Relaxed point defects in Ge2Nd2O7 (Fd-3m)

Each is one defect in a periodic cell, named by the atoms that it adds and removes. Nearby atoms may have rearranged, and its site needn't be the most stable one. Unless it was free, the lattice is the bulk crystal's, which may come from another functional.

One O vacancy (Ge16Nd16O55), relaxed in r2SCAN:
87
Lattice="0 10.1645 0 -10.1645 0 0 0 0 10.1645" pbc="T T T"
Ge -7.619 2.501 0.04
Nd -2.551 2.534 0.007
Nd -10.158 5.069 0.007
Ge -5.079 5.078 0.009
Nd -7.628 7.627 0.001
O -1.291 8.892 0.723
O -6.32 3.799 0.783
O -8.934 9.401 1.232
O -3.879 1.271 1.271
O -0.76 1.271 1.271
O -8.934 3.304 1.31
O -3.791 4.358 1.278
O -8.895 6.353 1.271
O -5.819 6.353 1.271
O -1.791 6.353 1.271
O -3.791 8.348 1.263
O -1.291 3.814 1.818
O -6.32 8.907 1.758
Ge -7.619 0.04 2.501
Nd -2.551 0.007 2.534
Nd -7.628 5.078 2.54
Ge -2.53 5.104 2.546
Nd -10.158 7.637 2.534
Ge -5.079 7.627 2.532
Nd -4.979 2.614 2.614
Ge -0.024 2.556 2.556
O -8.934 1.31 3.304
O -3.814 6.359 3.279
O -6.32 0.783 3.799
O -1.291 1.818 3.814
O -9.438 3.836 3.836
O -6.356 3.823 3.823
O -3.278 3.829 3.829
O -1.272 5.831 3.817
O -6.355 6.898 3.806
O -8.346 8.925 3.78
O -4.345 8.904 3.802
O -1.276 8.906 3.799
O -8.893 6.372 4.342
O -3.791 1.278 4.358
Nd -10.158 0.007 5.069
Ge -5.079 0.009 5.078
Nd -7.628 2.54 5.078
Ge -2.53 2.546 5.104
Ge -10.159 5.089 5.089
Nd -5.106 5.104 5.104
Ge -7.624 7.639 5.067
Nd -2.539 7.629 5.076
O -1.272 3.817 5.831
O -6.355 8.9 5.807
O -8.893 8.363 6.334
O -3.814 9.426 6.347
O -8.895 1.271 6.353
O -5.819 1.271 6.353
O -1.791 1.271 6.353
O -3.814 3.279 6.359
O -8.893 4.342 6.372
O -6.887 6.353 6.353
O -3.797 6.353 6.353
O -0.733 6.353 6.353
O -6.355 3.806 6.898
O -1.272 8.889 6.874
Nd -7.628 0.001 7.627
Nd -10.158 2.534 7.637
Ge -5.079 2.532 7.627
Ge -7.624 5.067 7.639
Nd -2.539 5.076 7.629
Ge -10.159 7.616 7.616
Nd -5.106 7.602 7.602
Ge -2.53 10.159 7.601
O -3.791 1.263 8.348
O -8.893 6.334 8.363
O -1.291 0.723 8.892
O -6.32 1.758 8.907
O -8.346 3.78 8.925
O -4.345 3.802 8.904
O -1.276 3.799 8.906
O -6.355 5.807 8.9
O -1.272 6.874 8.889
O -9.438 8.869 8.869
O -6.356 8.883 8.883
O -3.278 8.876 8.876
O -8.934 1.232 9.401
O -3.814 6.347 9.426
Nd -4.979 10.092 10.092
Ge -0.024 10.15 10.15
Ge -2.53 7.601 10.159
